Relaxed surfaces of Hf3SiO8 (P-43m)

Miller indices refer to the conventional cell with roughly a = 5.0 Å. A slab's termination, or an adsorbate's site, needn't be the most stable one. Unless it was free, the lattice is the bulk crystal's, which may come from another functional.

A (111) slab (12 Hf, 32 O and 4 Si atoms), relaxed in r2SCAN with the first 20 atoms held:
48
Lattice="7.0689 0 0 3.5345 6.1219 0 0 0 25.7507" pbc="T T F"
O 2.17 1.253 11.044
O 4.899 1.253 11.044
O 3.534 3.616 11.044
Si 3.534 2.041 11.601
Hf 7.069 2.041 11.601
Hf 5.302 5.102 11.601
Hf 8.836 5.102 11.601
O 0 0 11.852
O 5.686 3.283 12.479
O 8.452 3.283 12.479
O 7.069 5.678 12.479
O 3.534 2.041 13.272
O 7.069 1.576 13.929
O 4.899 5.334 13.929
O 9.239 5.334 13.929
Si 0 0 14.487
Hf 3.534 0 14.487
Hf 1.767 3.061 14.487
Hf 5.302 3.061 14.487
O 7.069 4.081 14.738
O 0 0 7.644
O 5.682 3.281 8.225
O 8.455 3.281 8.225
O 7.069 5.682 8.225
O 3.534 2.041 8.577
Hf 1.705 0.985 8.709
Hf 5.363 0.985 8.709
Si 7.069 4.081 8.714
Hf 3.534 4.153 8.709
O 7.069 1.583 9.64
O 4.905 5.33 9.64
O 9.233 5.33 9.64
O 7.069 4.081 10.411
O 2.158 1.246 15.363
O 4.911 1.246 15.363
O 3.534 3.63 15.363
O 0 0 16.134
Si 7.069 4.081 16.615
O 5.691 3.286 16.663
O 8.447 3.286 16.663
O 7.069 5.673 16.663
Hf 1.693 0.978 17.421
Hf 5.376 0.978 17.421
Hf 3.534 4.167 17.421
O 3.534 2.041 17.945
O 7.069 1.631 18.2
O 4.947 5.306 18.2
O 9.191 5.306 18.2

A (110) slab (18 Hf, 48 O and 6 Si atoms), relaxed in r2SCAN:
72
Lattice="7.0689 0 0 0 9.997 0 0 0 25.6034" pbc="T T F"
O 6.677 1.195 7.442
O 6.677 6.193 7.442
O 3.691 3.885 7.757
O 3.691 8.883 7.757
Hf 5.131 2.35 7.918
Hf 5.131 7.349 7.918
Hf 0.081 0.258 9.149
O 2.192 0.923 9.138
O 5.954 3.581 9.133
Si 2.91 4.448 9.057
Hf 0.081 5.256 9.149
O 2.192 5.921 9.138
O 5.954 8.579 9.133
Si 2.91 9.446 9.057
O 1.482 3.612 9.223
O 1.482 8.611 9.223
O 4.987 1.203 9.411
O 4.987 6.201 9.411
O 3.59 3.892 10.482
O 3.59 8.891 10.482
O 0.104 1.64 10.598
O 0.104 6.638 10.598
Hf 1.876 2.517 11.015
Hf 1.876 7.516 11.015
Hf 5.384 2.607 11.05
Hf 5.384 7.606 11.05
O 3.583 1.519 11.433
O 7.033 4.111 11.445
O 3.583 6.517 11.433
O 7.033 9.109 11.445
Si 0.016 0.06 12.802
Hf 3.517 0.09 12.802
O 1.408 0.995 12.802
O 5.809 1.149 12.802
O 2.169 3.512 12.802
O 4.879 3.59 12.802
Si 0.016 5.058 12.802
Hf 3.517 5.088 12.802
O 1.408 5.994 12.802
O 5.809 6.148 12.802
O 2.169 8.51 12.802
O 4.879 8.588 12.802
O 3.583 1.519 14.171
O 7.033 4.111 14.159
O 3.583 6.517 14.171
O 7.033 9.109 14.159
Hf 1.876 2.517 14.589
Hf 5.384 2.607 14.553
Hf 1.876 7.516 14.589
Hf 5.384 7.606 14.553
O 0.104 1.64 15.006
O 0.104 6.638 15.006
O 3.59 3.892 15.121
O 3.59 8.891 15.121
O 4.987 1.203 16.192
O 4.987 6.201 16.192
O 1.482 3.612 16.38
O 1.482 8.611 16.38
Hf 0.081 0.258 16.455
O 2.192 0.923 16.465
O 5.954 3.581 16.471
Si 2.91 4.448 16.546
Hf 0.081 5.256 16.455
O 2.192 5.921 16.465
O 5.954 8.579 16.471
Si 2.91 9.446 16.546
Hf 5.131 2.35 17.685
Hf 5.131 7.349 17.685
O 3.691 3.885 17.846
O 3.691 8.883 17.846
O 6.677 1.195 18.161
O 6.677 6.193 18.161

A (100) slab (9 Hf, 24 O and 3 Si atoms), relaxed in r2SCAN with the first 16 atoms held:
36
Lattice="4.9985 0 0 0 4.9985 0 0 0 29.439" pbc="T T F"
O 1.521 1.521 11.942
O 3.477 3.477 11.942
O 4.034 0.965 12.498
O 0.965 4.034 12.498
Si 0 0 13.463
Hf 2.499 2.499 13.463
O 0.965 0.965 14.428
O 4.034 4.034 14.428
O 3.477 1.521 14.985
O 1.521 3.477 14.985
Hf 2.499 0 15.963
Hf 0 2.499 15.963
O 1.521 1.521 16.941
O 3.477 3.477 16.941
O 4.034 0.965 17.497
O 0.965 4.034 17.497
O 3.928 1.07 7.616
O 1.07 3.928 7.616
Si 0 0 8.296
Hf 2.499 2.499 8.5
O 1.022 1.022 9.238
O 3.977 3.977 9.238
O 3.464 1.535 10.061
O 1.535 3.464 10.061
Hf 2.499 0 10.966
Hf 0 2.499 10.966
Si 0 0 18.447
Hf 2.499 2.499 18.481
O 0.99 0.99 19.341
O 4.009 4.009 19.341
O 3.465 1.533 20.143
O 1.533 3.465 20.143
Hf 2.499 0 21.018
Hf 0 2.499 21.018
O 1.159 1.159 21.964
O 3.839 3.839 21.964

A (310) slab (21 Hf, 56 O and 7 Si atoms), relaxed in r2SCAN with the first 34 atoms held:
84
Lattice="4.9985 0 0 0 15.8066 0 0 0 27.2934" pbc="T T F"
O 3.477 0.619 11.623
O 0.965 8.514 11.64
O 1.521 5.979 11.898
O 4.034 13.866 11.89
Hf 2.499 2.371 12.07
Hf 2.499 10.274 12.07
O 1.521 14.57 12.242
O 4.034 6.683 12.25
O 3.477 4.123 12.517
O 0.965 12.035 12.5
Hf 0 0 12.861
Si 0 7.903 12.861
O 0.965 3.772 13.221
O 3.477 11.683 13.204
O 1.521 1.237 13.479
O 4.034 9.124 13.471
Hf 2.499 5.532 13.651
Hf 2.499 13.436 13.651
O 4.034 1.941 13.831
O 1.521 9.828 13.823
O 0.965 7.293 14.081
O 3.477 15.188 14.098
Si 0 3.161 14.441
Hf 0 11.065 14.441
O 3.477 6.941 14.785
O 0.965 14.836 14.801
O 4.034 4.382 15.051
O 1.521 12.302 15.06
Hf 2.499 0.79 15.232
Hf 2.499 8.694 15.232
O 1.521 5.086 15.403
O 4.034 13.006 15.412
O 0.965 2.551 15.662
O 3.477 10.446 15.678
O 1.284 12.638 7.594
O 3.86 10.482 8.253
Hf 0.297 14.157 8.406
O 0.939 2.428 8.555
O 1.696 15.402 8.687
Hf 2.564 11.811 8.883
O 1.041 8.115 9.009
O 4.227 0.235 9.14
Hf 2.174 3.945 9.164
O 3.52 13.538 9.204
O 0.973 5.464 9.366
Si 0.024 1.589 9.635
Hf 4.91 9.554 9.664
O 3.444 5.523 9.853
O 3.854 2.763 10.123
O 0.979 13.292 10.144
O 1.523 10.702 10.21
Hf 2.154 7.101 10.319
Hf 2.587 15.077 10.425
O 3.368 8.786 10.713
O 4.008 11.418 10.765
O 0.997 1.04 10.903
O 1.394 3.533 10.85
Hf 4.884 4.91 11.216
Si 4.982 12.646 11.333
Hf 4.987 6.302 15.938
Si 0.1 14.133 16.032
O 3.485 2.143 16.418
O 1.406 7.623 16.507
O 3.998 15.321 16.537
O 0.926 10.251 16.594
Hf 2.432 3.803 16.856
Hf 2.6 11.876 16.918
O 1.517 0.447 17.111
O 3.854 8.274 17.126
O 3.345 5.739 17.226
O 1.128 13.63 17.197
Hf 0.002 1.744 17.742
Si 4.839 9.561 17.7
Hf 2.809 15.021 18.139
O 0.7 5.842 18.159
O 3.732 10.615 18.195
O 3.402 13.205 18.187
O 1.4 3.002 18.264
Hf 2.173 7.398 18.349
O 3.958 3.737 18.465
Si 4.203 5.323 18.626
O 0.857 8.821 18.79
O 4.034 0.529 18.989
O 3.413 6.32 19.618
